Relaxed point defects in InSc3O10Ba6Se4Cu4 (Amm2)

Each is one defect in a periodic cell, named by the atoms that it adds and removes. Nearby atoms may have rearranged, and its site needn't be the most stable one. Unless it was free, the lattice is the bulk crystal's, which may come from another functional.

O in place of one Cu atom (Ba24Cu15In4O41Sc12Se16, charge -1), loosely relaxed in r2SCAN:
112
Lattice="11.845 0 0 0 11.8451 0 5.9225 -2.9613 13.954" pbc="T T T"
Ba 0.031 2.939 0.002
Ba 2.967 11.837 0.002
Sc 2.994 2.958 1.988
Sc 8.921 2.961 1.965
In 5.965 5.919 2.019
In 11.881 5.903 2.045
Sc 2.984 8.88 1.97
Sc 8.908 8.868 1.96
In 5.937 0.002 2.068
In 11.862 -0.011 2.078
O 4.466 4.418 2.217
O 1.534 7.419 2.24
O 4.459 7.43 2.233
O 10.366 7.408 2.23
O 7.436 10.322 2.231
O 10.351 10.321 2.239
O 1.529 1.499 2.268
O 4.441 1.505 2.291
O 7.458 1.504 2.256
O 10.365 1.504 2.271
O 1.536 4.402 2.284
O 7.469 4.418 2.276
O 10.384 4.396 2.289
O 7.458 7.418 2.271
O 1.528 10.331 2.261
O 4.427 10.344 2.277
Ba 2.969 0.009 4.04
Ba 8.891 -0.023 3.964
Ba 5.976 2.967 4.001
Ba 3.02 5.919 3.959
Ba 8.923 5.914 3.987
Ba 5.942 8.876 3.98
Ba 11.863 8.867 3.983
Ba 11.893 2.936 4.07
Se 11.835 -0.067 5.508
Se 5.958 -0.009 5.545
Se 3.078 2.972 5.501
Se 11.914 5.96 5.521
Se 8.889 8.855 5.545
Se 5.962 5.938 5.581
Se 3.001 8.877 5.559
Se 8.972 2.992 5.667
Cu 10.076 1.082 6.783
Cu 13.586 4.487 6.818
Cu 10.377 10.327 6.933
Cu 4.488 -1.476 6.994
Cu 13.346 -1.471 6.953
Cu 4.441 1.469 6.968
Cu 7.419 1.459 6.968
Cu 4.477 4.445 6.958
Cu 7.418 4.454 6.978
Cu 10.348 4.668 6.983
Cu 4.417 7.386 6.98
Cu 10.372 7.382 6.962
Cu 13.39 7.42 6.976
Cu 7.393 7.476 6.974
Cu 7.282 10.234 6.97
Se 14.838 -0.029 8.335
Se 11.946 3.405 8.317
Se 11.856 8.869 8.338
Se 8.735 -0.188 8.369
O 10.989 1.846 8.383
Se 5.951 2.951 8.365
Se 14.812 5.916 8.391
Se 8.835 5.991 8.401
Se 5.871 8.823 8.409
Ba 11.865 -0.021 9.912
Ba 8.97 2.918 9.877
Ba 14.836 2.938 9.934
Ba 5.911 -0.022 9.969
Ba 5.935 5.899 9.982
Ba 11.84 6.015 10.034
Ba 8.883 8.868 9.99
Ba 14.811 8.892 9.977
O 13.355 1.482 11.633
O 7.416 -1.493 11.706
O 10.379 -1.48 11.676
O 13.353 -1.483 11.726
O 16.296 -1.492 11.708
O 7.44 1.469 11.653
O 10.39 1.474 11.696
O 16.308 1.473 11.676
O 7.432 4.433 11.687
O 10.384 4.447 11.694
O 16.305 4.427 11.684
O 13.359 4.455 11.676
O 7.411 7.384 11.698
O 10.367 7.413 11.725
O 13.348 7.415 11.731
O 16.298 7.394 11.674
Sc 5.966 2.943 11.944
Sc 11.879 2.969 11.935
Sc 8.903 -0.007 11.958
Sc 14.827 0 11.952
Sc 8.892 5.905 11.963
Sc 14.83 5.914 11.956
Sc 5.934 8.87 11.978
Sc 11.856 8.905 11.992
O 11.836 -2.941 13.933
O 8.9 -0.007 13.945
Ba 11.864 0.008 13.92
O 14.834 0.029 13.937
O 5.963 2.924 13.9
Ba 8.918 2.952 13.892
O 11.913 2.959 13.884
Ba 14.851 2.96 13.904
Ba 5.948 5.91 13.945
O 8.901 5.918 13.943
Ba 11.867 5.927 13.944
O 14.832 5.902 13.934
O 5.93 8.866 13.929
Ba 14.822 8.878 13.93

O in place of one Cu atom (Ba24Cu15In4O41Sc12Se16, charge -3), loosely relaxed in r2SCAN:
112
Lattice="11.845 0 0 0 11.8451 0 5.9225 -2.9613 13.954" pbc="T T T"
Ba 0.037 2.92 0.009
Ba 0.049 8.923 0.041
Sc 3.011 2.979 1.934
In 5.971 0.002 2.021
Sc 8.9 2.973 1.961
In 5.973 5.918 2.028
In 11.872 5.932 2.049
Sc 3.015 8.864 1.967
Sc 8.922 8.873 1.956
In 11.901 0 2.126
O 1.581 1.548 2.07
O 10.347 1.545 2.145
O 1.592 10.304 2.096
O 4.473 1.516 2.234
O 1.542 4.436 2.227
O 4.484 10.329 2.246
O 7.464 10.332 2.243
O 10.352 10.304 2.176
O 7.459 1.508 2.279
O 4.47 4.431 2.254
O 7.464 4.429 2.341
O 10.363 4.432 2.272
O 1.542 7.421 2.271
O 4.481 7.412 2.267
O 7.469 7.419 2.296
O 10.371 7.427 2.318
Ba 3.075 0.006 3.991
Ba 8.918 0 3.985
Ba 5.946 2.964 4.002
Ba 11.9 3.003 3.987
Ba 3.005 5.916 4.002
Ba 8.927 5.927 4.023
Ba 5.962 8.882 3.998
Ba 11.895 8.862 4.03
Se 11.954 0.021 4.818
Se 3.021 8.842 5.54
Se 5.98 0.004 5.581
Se 3.013 3.013 5.559
Se 8.883 2.966 5.62
Se 5.964 5.932 5.573
Se 11.852 5.93 5.608
Se 8.878 8.892 5.64
Cu 13.023 -0.001 6.968
Cu 4.508 1.579 6.973
Cu 10.192 1.572 6.966
Cu 10.439 4.342 7.045
Cu 4.477 4.428 6.971
Cu 13.345 4.436 6.981
Cu 7.406 4.484 6.995
Cu 7.427 7.348 7.018
Cu 4.451 7.43 6.98
Cu 13.386 7.416 7.006
Cu 4.523 10.249 6.974
Cu 10.119 10.331 7.029
Cu 7.43 -1.392 7.069
Cu 7.494 1.364 7.073
Cu 10.398 7.48 7.054
O 11.173 0.019 7.471
Se 14.937 -0.014 8.225
Se 5.975 2.985 8.391
Se 8.915 5.908 8.389
Se 14.874 5.918 8.383
Se 5.97 8.835 8.41
Se 11.911 3.075 8.497
Se 11.896 8.765 8.48
Se 8.583 -0.029 8.785
Ba 11.8 -0.008 9.902
Ba 14.814 2.94 9.91
Ba 14.804 8.892 9.942
Ba 5.812 -0.008 10.031
Ba 8.897 2.965 9.974
Ba 5.944 5.919 9.99
Ba 11.875 5.921 9.976
Ba 8.89 8.857 10.01
O 16.294 4.436 11.638
O 10.356 -1.497 11.716
O 13.335 -1.483 11.679
O 16.26 -1.497 11.749
O 10.36 1.492 11.7
O 13.339 1.481 11.661
O 16.259 1.496 11.725
O 7.423 4.437 11.686
O 10.378 4.441 11.714
O 13.366 4.438 11.7
O 7.417 7.386 11.738
O 10.376 7.38 11.732
O 13.361 7.39 11.716
O 16.296 7.396 11.671
O 7.379 -1.496 11.799
O 7.38 1.49 11.767
Sc 8.86 -0.001 11.908
Sc 11.868 2.961 11.916
Sc 14.836 5.914 11.947
Sc 11.865 8.874 11.933
Sc 14.777 -0.001 11.97
Sc 5.926 2.969 11.974
Sc 8.908 5.905 11.974
Sc 5.922 8.868 12.005
Ba 8.879 -2.952 13.95
Ba 11.824 -0.012 13.861
O 14.743 0.048 13.94
O 8.962 0.054 13.907
Ba 8.912 2.943 13.904
O 11.905 2.949 13.887
Ba 14.827 2.957 13.884
O 17.742 3.023 13.921
O 8.952 5.85 13.94
Ba 11.869 5.923 13.9
O 14.841 5.867 13.93
O 17.739 8.845 13.947
O 11.888 8.891 13.891
Ba 14.862 8.882 13.949

O in place of one Cu atom (Ba24Cu15In4O41Sc12Se16, charge -2, atomic moments summing to 0.9 μB), loosely relaxed in r2SCAN:
112
Lattice="11.845 0 0 0 11.8451 0 5.9225 -2.9613 13.954" pbc="T T T"
Ba 0.032 2.921 0
Ba 0.039 8.909 0.025
Sc 3.008 2.975 1.943
In 5.968 -0.001 2.027
Sc 8.907 2.969 1.965
In 5.975 5.92 2.032
In 11.876 5.929 2.035
Sc 3.008 8.863 1.97
Sc 8.92 8.878 1.957
In 11.893 0 2.115
O 1.576 1.539 2.096
O 1.578 10.306 2.126
O 4.474 1.516 2.238
O 10.35 1.537 2.175
O 1.549 4.435 2.23
O 4.475 4.424 2.247
O 4.477 10.326 2.243
O 10.352 10.311 2.206
O 7.456 1.508 2.273
O 7.465 4.425 2.323
O 10.368 4.43 2.263
O 1.542 7.417 2.269
O 4.478 7.415 2.26
O 7.47 7.421 2.294
O 10.374 7.427 2.288
O 7.463 10.335 2.257
Ba 3.06 0 3.979
Ba 8.901 0.004 3.998
Ba 5.956 2.967 4.007
Ba 11.91 3.006 3.973
Ba 3.019 5.918 4.002
Ba 8.927 5.93 4.013
Ba 5.967 8.877 4.003
Ba 11.899 8.857 4.027
Se 11.936 0.022 4.85
Se 3.024 8.847 5.545
Se 5.967 0 5.587
Se 8.899 2.95 5.622
Se 3.022 3.001 5.55
Se 5.982 5.935 5.59
Se 11.875 5.921 5.581
Se 8.928 8.921 5.658
Cu 13.032 0.056 6.93
Cu 4.476 1.559 6.967
Cu 10.468 1.756 6.963
Cu 4.464 4.441 6.97
Cu 7.399 4.439 6.985
Cu 13.413 4.436 6.979
Cu 10.425 4.455 7.021
Cu 10.352 7.343 7.041
Cu 4.438 7.413 6.976
Cu 7.455 7.412 6.995
Cu 13.385 7.417 6.991
Cu 4.51 10.265 6.979
Cu 7.437 1.453 7.057
Cu 7.335 10.329 7.052
Cu 10.171 -1.457 7.231
O 11.226 0.09 7.533
Se 14.91 -0.014 8.271
Se 5.944 2.974 8.4
Se 8.865 5.891 8.402
Se 14.849 5.924 8.387
Se 5.925 8.812 8.429
Se 11.827 8.784 8.387
Se 11.92 3.104 8.45
Se 8.596 -0.071 8.612
Ba 14.812 2.939 9.934
Ba 14.783 8.89 9.95
Ba 5.83 -0.025 10.032
Ba 11.828 0 9.985
Ba 8.911 2.942 9.971
Ba 5.932 5.911 9.999
Ba 11.859 5.931 9.979
Ba 8.871 8.844 10.028
O 10.355 -1.499 11.703
O 13.333 -1.487 11.688
O 16.259 -1.502 11.731
O 7.394 1.47 11.703
O 10.365 1.483 11.694
O 13.345 1.481 11.672
O 16.268 1.484 11.71
O 7.429 4.421 11.673
O 10.378 4.435 11.7
O 13.355 4.439 11.68
O 16.292 4.43 11.66
O 7.405 7.375 11.741
O 10.368 7.378 11.723
O 13.343 7.391 11.695
O 16.283 7.395 11.672
O 7.385 -1.499 11.772
Sc 8.87 -0.01 11.929
Sc 11.869 2.965 11.931
Sc 14.826 5.914 11.945
Sc 14.791 -0.005 11.974
Sc 5.934 2.955 11.956
Sc 8.9 5.895 11.972
Sc 5.913 8.863 11.997
Sc 11.855 8.87 11.95
O 8.95 0.045 13.915
Ba 11.839 -0.009 13.904
O 14.766 0.036 13.944
Ba 8.914 2.942 13.913
O 5.927 2.984 13.906
O 11.905 2.957 13.893
Ba 14.835 2.958 13.889
O 8.939 5.851 13.942
Ba 11.866 5.92 13.913
O 14.825 5.885 13.93
O 17.734 8.848 13.942
O 11.88 8.882 13.9
Ba 14.848 8.88 13.944
Ba 8.877 8.881 13.95

O in place of one Sc atom (Ba24Cu16In4O41Sc11Se16, charge -1), loosely relaxed in r2SCAN:
112
Lattice="11.845 0 0 0 11.8451 0 5.9225 -2.9613 13.954" pbc="T T T"
O 8.82 8.892 0.019
Ba 8.948 0.215 0.106
Ba 8.938 5.703 0.101
Ba 11.59 2.96 0.194
O 7.745 2.917 1.834
In 11.903 -0.057 2.027
Sc 2.985 2.965 1.968
In 5.845 5.929 2.036
In 11.903 5.979 2.024
Sc 2.943 8.884 1.958
Sc 8.879 8.884 1.993
In 5.852 -0.002 2.063
O 10.452 1.354 2.224
O 10.453 4.564 2.21
O 4.401 7.448 2.244
O 4.398 10.329 2.24
O 1.577 1.493 2.255
O 1.574 4.43 2.257
O 7.413 7.318 2.305
O 1.515 7.445 2.33
O 10.335 7.479 2.264
O 1.517 10.326 2.331
O 10.337 10.288 2.27
O 7.418 10.446 2.322
O 4.45 1.511 2.365
O 4.443 4.426 2.36
O 7.369 4.237 2.501
O 7.382 1.68 2.57
Ba 11.722 2.963 3.85
Ba 2.938 0.022 4.025
Ba 8.98 0.092 3.985
Ba 8.971 5.814 3.958
Ba 2.936 5.907 4.018
Ba 5.918 8.886 4.001
Ba 11.817 8.882 4.017
Ba 5.81 2.972 4.23
Se 8.865 8.869 5.519
Se 5.915 -0.026 5.574
Se 2.888 2.971 5.635
Se 11.841 5.94 5.607
Se 5.928 5.956 5.578
Se 2.979 8.881 5.566
Se 11.846 -0.02 5.654
Se 8.872 2.968 5.74
Cu 4.414 -1.485 7.01
Cu 4.409 1.438 7.01
Cu 7.384 1.391 7.016
Cu 10.427 1.521 7.003
Cu 13.283 1.498 7.006
Cu 10.436 4.436 7.022
Cu 13.24 4.445 6.979
Cu 4.423 4.497 7.01
Cu 7.385 4.537 7.002
Cu 4.416 7.4 6.989
Cu 7.464 7.401 6.99
Cu 10.298 7.408 6.97
Cu 13.352 7.416 6.992
Cu 10.301 10.274 6.985
Cu 13.36 10.313 6.987
Cu 7.438 10.36 6.965
Se 5.908 2.961 8.343
Se 5.937 8.877 8.347
Se 8.897 -0.023 8.373
Se 14.802 -0.009 8.394
Se 8.895 5.933 8.411
Se 14.79 5.925 8.374
Se 11.842 8.858 8.358
Se 11.86 2.974 8.46
Ba 11.82 -0.012 9.925
Ba 5.952 -0.006 9.976
Ba 8.89 2.957 9.952
Ba 14.816 2.995 9.973
Ba 5.912 5.927 9.972
Ba 11.845 5.934 9.987
Ba 8.903 8.885 9.986
Ba 14.816 8.851 9.981
O 13.303 -1.489 11.572
O 16.315 -1.511 11.603
O 7.437 1.496 11.647
O 13.3 1.488 11.577
O 16.315 1.511 11.6
O 7.421 4.448 11.62
O 7.421 7.397 11.633
O 7.439 -1.497 11.655
O 10.373 -1.481 11.696
O 10.365 1.481 11.674
O 10.367 4.446 11.723
O 13.314 4.466 11.669
O 16.293 4.463 11.692
O 13.315 7.39 11.677
O 16.293 7.384 11.689
Sc 14.823 0.002 11.809
O 10.377 7.405 11.752
Sc 5.931 2.962 11.929
Sc 11.871 2.962 11.935
Sc 5.932 8.882 11.933
Sc 8.861 0.001 11.966
Sc 8.87 5.921 11.955
Sc 14.8 5.922 12.001
Sc 11.881 8.89 11.976
Ba 11.878 0.013 13.736
O 14.841 0.006 13.691
Ba 8.856 -2.935 13.891
O 11.951 -2.849 13.947
O 8.97 0.007 13.942
Ba 8.857 2.937 13.873
O 11.914 2.88 13.915
O 6.006 3.031 13.874
O 8.812 5.916 13.935
Ba 11.853 5.914 13.893
Ba 17.714 5.92 13.901
O 6.003 8.816 13.878

O in place of one Sc atom (Ba24Cu16In4O41Sc11Se16, charge -3), loosely relaxed in r2SCAN:
112
Lattice="11.845 0 0 0 11.8451 0 5.9225 -2.9613 13.954" pbc="T T T"
Ba 2.965 0.048 0.016
O 2.961 2.96 0.003
Ba 2.954 5.878 0.017
O 0.089 6.028 0.009
O 5.822 6.033 0.008
O 2.96 8.886 0.026
Ba 5.963 8.894 0.011
Ba 11.8 8.886 0.014
O 0.11 11.741 0.011
O 5.819 11.748 0.013
O 8.883 2.97 0.182
Sc 2.963 2.964 1.968
Sc 2.96 8.885 2.009
Sc 8.884 8.881 1.957
In 5.92 0 2.081
In 11.846 -0.002 2.081
Sc 8.878 2.964 2.072
In 5.921 5.929 2.075
In 11.839 5.924 2.073
O 1.528 1.49 2.332
O 4.395 1.491 2.338
O 7.407 1.489 2.35
O 10.355 1.489 2.34
O 1.523 4.436 2.323
O 4.397 4.438 2.327
O 1.505 7.432 2.348
O 4.413 7.435 2.348
O 7.416 7.447 2.342
O 10.347 7.444 2.346
O 7.41 10.311 2.322
O 10.354 10.313 2.321
O 7.41 4.444 2.363
O 10.348 4.44 2.366
O 1.51 10.333 2.357
O 4.412 10.333 2.355
Ba 2.96 0.001 4.02
Ba 8.883 -0.025 3.982
Ba 5.912 2.975 3.983
Ba 11.853 2.97 3.981
Ba 2.963 5.921 4.03
Ba 8.876 5.945 4.015
Ba 5.937 8.864 4.026
Ba 11.825 8.873 4.023
Se 5.944 0.002 5.532
Se 11.83 -0.013 5.541
Se 2.962 8.862 5.549
Se 8.88 2.933 5.594
Se 2.967 2.965 5.561
Se 11.858 5.924 5.65
Se 5.901 5.914 5.66
Se 8.869 8.917 5.664
Cu 4.603 1.615 6.914
Cu 13.163 1.605 6.92
Cu 4.587 10.219 6.922
Cu 13.191 10.208 6.91
Cu 7.366 -1.398 7.041
Cu 7.381 1.429 7.032
Cu 10.373 1.408 6.99
Cu 7.449 4.435 6.986
Cu 10.329 4.438 6.994
Cu 13.401 4.418 7.037
Cu 7.409 7.377 7.045
Cu 10.338 7.402 6.993
Cu 4.383 7.451 7.045
Cu 10.4 -1.415 7.067
Cu 4.371 4.399 7.07
Cu 13.39 7.424 7.052
Se 14.807 0.003 7.834
Se 8.876 0.007 8.427
Se 5.937 2.958 8.404
Se 11.835 2.96 8.382
Se 8.891 5.918 8.392
Se 14.809 5.935 8.438
Se 5.925 8.891 8.407
Se 11.848 8.879 8.406
O 14.805 0 9.643
Ba 8.886 2.939 9.99
Ba 5.899 5.929 9.987
Ba 11.867 5.92 9.988
Ba 8.883 8.91 9.99
Ba 5.695 -0.003 10.147
Ba 12.07 0.005 10.144
Ba 14.801 2.726 10.142
Ba 14.811 9.113 10.145
O 7.436 4.48 11.617
O 10.328 4.479 11.619
O 7.438 7.37 11.618
O 10.33 7.371 11.621
O 7.436 -1.491 11.693
O 10.333 -1.49 11.691
O 7.432 1.495 11.694
O 10.332 1.496 11.693
O 13.313 4.474 11.683
O 16.295 4.473 11.679
O 13.311 7.375 11.695
O 16.301 7.373 11.696
O 13.178 -1.625 11.824
O 16.437 -1.63 11.831
O 13.176 1.629 11.824
O 16.436 1.632 11.817
Sc 8.882 0.003 11.969
Sc 5.974 3.019 12
Sc 11.792 3.016 11.996
Sc 8.882 5.925 11.975
Sc 14.804 5.923 11.964
Sc 5.977 8.832 12
Sc 11.792 8.835 12.003
Ba 14.804 -2.708 13.761
Ba 12.09 -0.005 13.76
Ba 17.518 0 13.756
Ba 14.808 2.715 13.757
O 14.805 5.906 13.951

O in place of one Sc atom (Ba24Cu16In4O41Sc11Se16, charge -5), relaxed in r2SCAN:
112
Lattice="11.845 0 0 0 11.8451 0 5.9225 -2.9613 13.954" pbc="T T T"
O 2.956 2.957 0.006
Ba 2.96 5.86 0.02
O 0.154 6.106 0.019
O 5.768 6.108 0.021
O 2.96 8.895 0.032
Ba 5.974 8.891 0.018
Ba 11.791 8.89 0.02
O 0.19 11.672 0.04
O 5.739 11.675 0.037
Ba 2.962 0.068 0.063
O 8.879 2.976 0.189
Sc 8.883 8.866 1.946
Sc 2.962 2.963 1.974
Sc 2.959 8.888 2.028
In 5.91 -0.011 2.096
In 11.856 -0.01 2.098
Sc 8.877 2.967 2.059
In 5.918 5.935 2.071
In 11.845 5.933 2.069
O 1.525 1.499 2.33
O 4.398 1.499 2.326
O 7.402 1.489 2.308
O 10.359 1.489 2.303
O 1.519 4.441 2.297
O 4.4 4.442 2.298
O 10.352 4.451 2.35
O 7.413 10.298 2.285
O 10.352 10.298 2.285
O 7.407 4.452 2.354
O 1.503 7.437 2.358
O 4.414 7.438 2.359
O 7.418 7.44 2.354
O 10.345 7.438 2.352
O 1.508 10.322 2.39
O 4.412 10.322 2.386
Ba 8.881 -0.029 3.944
Ba 5.914 2.983 3.966
Ba 11.85 2.983 3.961
Ba 2.958 5.925 4.016
Ba 8.881 5.945 4.017
Ba 5.943 8.864 4.029
Ba 11.821 8.864 4.028
Ba 2.961 0.005 4.088
Se 6.017 0.018 5.443
Se 11.743 0.014 5.447
Se 2.961 3.051 5.454
Se 2.96 8.796 5.488
Se 8.883 2.948 5.572
Se 11.859 5.922 5.649
Se 5.906 5.919 5.656
Se 8.881 8.903 5.65
Cu 4.636 1.695 6.878
Cu 13.124 1.699 6.879
Cu 4.634 10.187 6.9
Cu 13.134 10.186 6.895
Cu 7.341 -1.37 7.005
Cu 10.439 -1.385 7.034
Cu 7.372 1.426 7.008
Cu 10.396 1.444 6.985
Cu 4.356 4.371 7.045
Cu 7.458 4.444 6.981
Cu 10.316 4.448 6.987
Cu 13.406 4.38 7.022
Cu 7.443 7.363 7.024
Cu 10.33 7.384 7.003
Cu 4.354 7.474 7.063
Cu 13.409 7.482 7.069
Se 14.805 0.021 7.352
Se 8.892 0.005 8.396
Se 5.959 2.975 8.391
Se 11.812 2.979 8.391
Se 8.891 5.916 8.401
Se 14.803 5.919 8.422
Se 5.95 8.88 8.392
Se 11.829 8.874 8.405
Ba 8.883 2.915 9.997
Ba 5.885 5.923 9.985
Ba 11.88 5.923 9.988
Ba 8.883 8.927 9.994
O 14.808 -0.028 10.109
Ba 14.808 2.525 10.138
Ba 5.504 -0.009 10.155
Ba 12.265 -0.012 10.15
Ba 14.805 9.288 10.163
O 7.447 4.488 11.589
O 10.317 4.487 11.591
O 7.446 7.356 11.579
O 10.319 7.357 11.58
O 7.435 -1.506 11.708
O 10.326 -1.506 11.717
O 7.44 1.504 11.716
O 10.324 1.504 11.72
O 13.302 4.464 11.679
O 16.308 4.465 11.678
O 13.296 7.354 11.732
O 16.315 7.354 11.728
Sc 14.804 5.905 11.946
O 13.147 -1.666 11.971
O 16.463 -1.668 11.978
Sc 8.88 -0.005 11.962
O 13.143 1.651 11.956
O 16.466 1.65 11.961
Sc 5.993 3.033 12.011
Sc 11.77 3.033 12.015
Sc 8.881 5.926 11.969
Sc 6.001 8.805 12.034
Sc 11.765 8.807 12.03
Ba 14.803 2.725 13.746
Ba 14.804 -2.726 13.77
Ba 12.069 -0.007 13.758
Ba 17.539 -0.009 13.762
O 14.805 5.859 13.944

O in place of one Sc atom (Ba24Cu16In4O41Sc11Se16, charge -4, atomic moments summing to 0.8 μB), loosely relaxed in r2SCAN:
112
Lattice="11.845 0 0 0 11.8451 0 5.9225 -2.9613 13.954" pbc="T T T"
Ba 2.96 0.053 0.045
O 2.956 2.952 0.005
Ba 2.958 5.871 0.019
O 0.116 6.065 0.011
O 5.801 6.066 0.013
O 2.96 8.895 0.031
Ba 5.965 8.889 0.013
Ba 11.799 8.888 0.014
O 0.147 11.713 0.023
O 5.777 11.714 0.02
O 8.88 2.973 0.183
Sc 8.882 8.873 1.949
Sc 2.96 2.96 1.973
Sc 2.959 8.89 2.022
In 5.911 -0.006 2.086
In 11.853 -0.005 2.089
Sc 8.878 2.966 2.061
In 5.919 5.931 2.071
In 11.842 5.93 2.069
O 1.528 1.492 2.34
O 4.393 1.493 2.334
O 7.403 1.488 2.321
O 10.358 1.49 2.319
O 1.518 4.437 2.305
O 4.398 4.438 2.306
O 1.504 7.436 2.347
O 4.413 7.437 2.349
O 7.417 7.442 2.345
O 10.345 7.441 2.344
O 7.412 10.306 2.296
O 10.353 10.305 2.297
O 7.407 4.447 2.353
O 10.351 4.446 2.354
O 1.512 10.333 2.378
O 4.408 10.332 2.376
Ba 8.884 -0.029 3.962
Ba 5.913 2.979 3.975
Ba 11.851 2.979 3.974
Ba 2.959 5.923 4.018
Ba 8.88 5.944 4.011
Ba 5.943 8.867 4.025
Ba 11.823 8.868 4.023
Ba 2.962 0.005 4.088
Se 5.987 0.01 5.488
Se 11.787 0.001 5.492
Se 2.963 3.029 5.499
Se 2.962 8.825 5.509
Se 8.886 2.937 5.584
Se 5.904 5.919 5.657
Se 11.862 5.926 5.652
Se 8.883 8.905 5.655
Cu 4.604 1.664 6.893
Cu 13.166 1.656 6.906
Cu 4.611 10.201 6.913
Cu 13.161 10.194 6.907
Cu 7.358 -1.385 7.015
Cu 7.374 1.42 7.023
Cu 10.393 1.428 6.99
Cu 7.457 4.439 6.979
Cu 10.318 4.449 6.986
Cu 13.401 4.4 7.034
Cu 7.439 7.36 7.028
Cu 10.334 7.388 7.002
Cu 10.436 -1.398 7.052
Cu 4.363 4.391 7.061
Cu 4.363 7.457 7.054
Cu 13.404 7.469 7.066
Se 14.809 0.002 7.652
Se 8.89 0.004 8.414
Se 5.951 2.972 8.395
Se 11.818 2.971 8.387
Se 8.891 5.913 8.401
Se 14.801 5.928 8.436
Se 5.946 8.878 8.397
Se 11.832 8.872 8.417
O 14.804 -0.011 9.956
Ba 8.884 2.933 9.996
Ba 5.899 5.923 9.987
Ba 11.864 5.919 9.988
Ba 8.88 8.91 9.99
Ba 5.615 -0.004 10.148
Ba 12.147 -0.002 10.148
Ba 14.803 2.648 10.14
Ba 14.807 9.183 10.158
O 7.441 4.483 11.609
O 10.322 4.482 11.61
O 7.439 7.363 11.601
O 10.323 7.363 11.6
O 7.431 -1.495 11.691
O 10.329 -1.496 11.694
O 7.434 1.497 11.702
O 10.328 1.496 11.702
O 13.308 4.467 11.675
O 16.3 4.468 11.674
O 13.303 7.364 11.708
O 16.305 7.364 11.707
O 13.162 -1.645 11.889
O 16.448 -1.646 11.894
O 13.161 1.64 11.881
O 16.448 1.639 11.879
Sc 8.879 -0.004 11.967
Sc 5.981 3.024 12.002
Sc 11.781 3.023 12.004
Sc 8.881 5.926 11.974
Sc 14.803 5.913 11.954
Sc 5.987 8.82 12.014
Sc 11.776 8.822 12.011
Ba 12.081 -0.002 13.748
Ba 14.805 2.72 13.745
Ba 14.804 -2.716 13.758
Ba 17.526 -0.002 13.752
O 14.805 5.877 13.945

O in place of one In atom (Ba24Cu16In3O41Sc12Se16, charge -3), loosely relaxed in r2SCAN:
112
Lattice="11.845 0 0 0 11.8451 0 5.9225 -2.9613 13.954" pbc="T T T"
Ba 0.066 2.817 0.094
Ba 9.027 11.775 0.101
Ba 2.692 0.001 0.224
Ba 11.826 9.161 0.234
O 10.356 1.489 1.789
Sc 3.042 3.002 1.944
In 5.904 -0.042 2.016
Sc 8.843 2.981 1.962
In 5.935 5.881 2.046
In 11.861 5.92 2.013
Sc 2.986 8.834 1.97
Sc 8.823 8.791 1.961
O 7.416 1.446 2.193
O 10.369 4.412 2.211
O 1.581 4.485 2.233
O 1.606 10.207 2.24
O 4.468 1.502 2.259
O 1.657 1.663 2.266
O 7.425 4.39 2.347
O 1.511 7.398 2.299
O 4.441 7.374 2.287
O 10.317 7.357 2.269
O 7.333 10.239 2.255
O 10.156 10.177 2.299
O 4.422 10.307 2.305
O 4.48 4.414 2.406
O 7.405 7.339 2.378
O 10 1.804 3.192
Ba 2.794 -0.011 3.862
Ba 11.823 9.007 3.877
Ba 8.853 -0.204 3.992
Ba 5.95 2.887 4.013
Ba 12.019 2.945 3.961
Ba 2.959 5.916 4.008
Ba 8.917 5.862 4.015
Ba 5.89 8.842 4.009
Se 5.868 -0.078 5.59
Se 5.885 5.88 5.61
Se 11.841 5.891 5.588
Se 2.922 8.842 5.598
Se 11.801 -0.047 5.719
Se 2.993 2.919 5.658
Se 8.826 2.933 5.689
Se 8.846 8.771 5.67
Cu 7.453 -1.44 7.001
Cu 13.415 -1.444 6.982
Cu 7.328 1.377 6.987
Cu 13.334 1.408 7.001
Cu 4.525 1.48 6.988
Cu 10.427 1.575 6.977
Cu 4.427 4.403 7.028
Cu 10.353 4.366 7.001
Cu 7.462 4.529 6.999
Cu 13.404 4.515 6.983
Cu 7.305 7.303 7.036
Cu 10.476 7.429 6.989
Cu 13.263 7.374 6.987
Cu 4.504 7.48 6.998
Cu 10.303 10.241 7.043
Cu 4.361 10.287 6.991
Se 8.911 0.009 8.397
Se 14.867 0.003 8.419
Se 5.962 2.972 8.4
Se 11.916 2.991 8.396
Se 8.936 5.943 8.404
Se 14.848 5.96 8.388
Se 5.952 8.91 8.412
Se 11.894 8.881 8.424
Ba 11.873 -0.008 9.939
Ba 5.955 0.022 9.997
Ba 8.916 2.965 9.95
Ba 14.839 2.962 9.956
Ba 5.942 5.909 9.998
Ba 11.869 5.909 9.975
Ba 8.913 8.884 9.996
Ba 14.806 8.88 10
O 10.405 -1.466 11.632
O 16.288 -1.462 11.635
O 10.398 1.478 11.615
O 13.344 1.477 11.603
O 7.452 4.427 11.625
O 16.288 4.423 11.639
O 7.434 7.386 11.629
O 10.39 7.367 11.627
O 16.276 7.379 11.647
O 7.442 -1.456 11.658
O 13.325 -1.478 11.669
O 7.453 1.496 11.655
O 16.3 1.496 11.663
O 10.388 4.428 11.692
O 13.343 4.423 11.659
O 13.33 7.37 11.655
Sc 8.924 -0.002 11.928
Sc 14.825 -0.003 11.937
Sc 11.872 2.94 11.949
Sc 5.953 2.975 11.948
Sc 14.824 5.902 11.947
Sc 5.934 8.884 11.888
Sc 11.842 8.861 11.949
Sc 8.886 5.929 11.952
O 5.937 8.87 13.769
Ba 11.886 -0.081 13.891
O 8.976 0.061 13.902
O 14.713 0.097 13.89
O 11.879 2.893 13.905
Ba 14.88 2.923 13.901
O 5.967 2.964 13.881
Ba 8.864 2.971 13.892
O 8.924 5.881 13.925
Ba 11.83 5.934 13.899
O 14.757 5.852 13.918
O 11.84 8.818 13.883
